Relaxed structures from a DFT study of W on Ti's site in TiSi2 (Fddd)

They can include metastable forms and reference structures, such as a clean host or a free molecule. Learned potentials proposed many of the starting structures, and made any amorphous part.

A periodic cell (Si64Ti31W), relaxed in PBEsol:
96
Lattice="0 8.1787 -8.4994 0 -8.1787 -8.4994 -9.5211 8.1787 0" pbc="T T T"
Si -1.191 -0.693 -14.876
Ti -1.191 2.047 -14.875
Si -3.575 3.385 -14.873
Si -5.948 4.804 -14.876
Ti -8.336 6.129 -14.878
Si -8.329 8.886 -14.873
Si -2.385 1.339 -12.753
Ti -7.145 4.09 -12.754
Si -4.764 5.43 -12.753
Si -7.139 6.842 -12.753
Si -9.518 10.933 -12.753
Si -0.001 -2.752 -12.745
Si -2.382 -1.335 -12.749
Ti -0.002 -0.002 -12.748
Si -4.762 2.754 -12.748
Ti -2.38 4.095 -12.748
Si -7.141 9.517 -12.749
Si -1.198 -4.794 -10.625
Ti -1.193 -2.043 -10.626
Si -3.573 -0.709 -10.628
Si -5.952 0.71 -10.626
Si -1.198 0.709 -10.627
Ti -8.335 2.044 -10.628
Ti -3.569 2.043 -10.624
Si -5.952 3.387 -10.626
Si -1.184 3.384 -10.627
Si -8.329 4.801 -10.626
Si -3.575 4.801 -10.626
Ti -5.952 6.136 -10.626
Ti -1.19 6.136 -10.626
Si -8.328 7.471 -10.626
Si -3.575 7.471 -10.626
Si -5.952 8.885 -10.626
Ti -8.334 10.228 -10.624
Si -8.331 12.981 -10.628
Si -2.385 -5.425 -8.499
Ti -0.002 -4.083 -8.504
Si -2.382 -2.75 -8.503
Si -4.759 -1.337 -8.504
Si -0.001 -1.334 -8.507
Ti -7.139 0.004 -8.501
Ti -2.378 0.006 -8.498
Si -9.518 1.339 -8.499
Si -4.762 1.342 -8.504
Si -7.141 2.754 -8.503
Si -2.396 2.786 -8.5
Ti -4.758 4.089 -8.498
Ti -0.004 4.087 -8.498
Si -7.139 5.43 -8.499
Si -2.381 5.427 -8.507
Si -4.764 6.842 -8.499
Si 0 6.843 -8.503
Ti -7.145 8.182 -8.498
Ti -2.38 8.176 -8.504
Si -9.507 9.485 -8.5
Si -4.762 9.517 -8.503
Si -7.141 10.929 -8.504
Ti -4.765 12.267 -8.5
Si -7.144 13.608 -8.504
Si -1.191 -3.392 -6.376
Ti -3.567 -2.036 -6.379
Si -5.955 -0.711 -6.376
Si -1.191 -0.705 -6.376
Si -3.583 0.705 -6.384
Ti -5.95 2.046 -6.376
W -1.191 2.046 -6.376
Si -8.328 3.385 -6.378
Si -3.583 3.388 -6.369
Si -5.955 4.804 -6.376
Si -1.191 4.797 -6.376
Ti -8.336 6.143 -6.373
Ti -3.567 6.129 -6.373
Si -5.948 7.468 -6.376
Si -8.32 8.884 -6.369
Si -3.575 8.886 -6.378
Ti -5.953 10.225 -6.376
Si -8.321 11.566 -6.383
Ti -4.758 0.003 -4.255
Ti -0.004 0.006 -4.254
Si -2.396 1.307 -4.253
Ti -7.138 4.089 -4.252
Ti -2.378 4.087 -4.254
Ti -4.765 8.183 -4.252
Si -9.508 10.965 -4.253
Si 0 -2.75 -4.249
Si -2.381 -1.334 -4.246
Si -4.762 2.751 -4.249
Si -4.76 5.429 -4.248
Si -7.144 6.842 -4.248
Si -7.141 9.521 -4.249
Si -1.184 0.709 -2.125
Ti -3.569 2.05 -2.128
Si -5.952 3.383 -2.126
Si -3.572 4.802 -2.125
Ti -5.952 6.136 -2.126
Si -8.331 7.47 -2.125
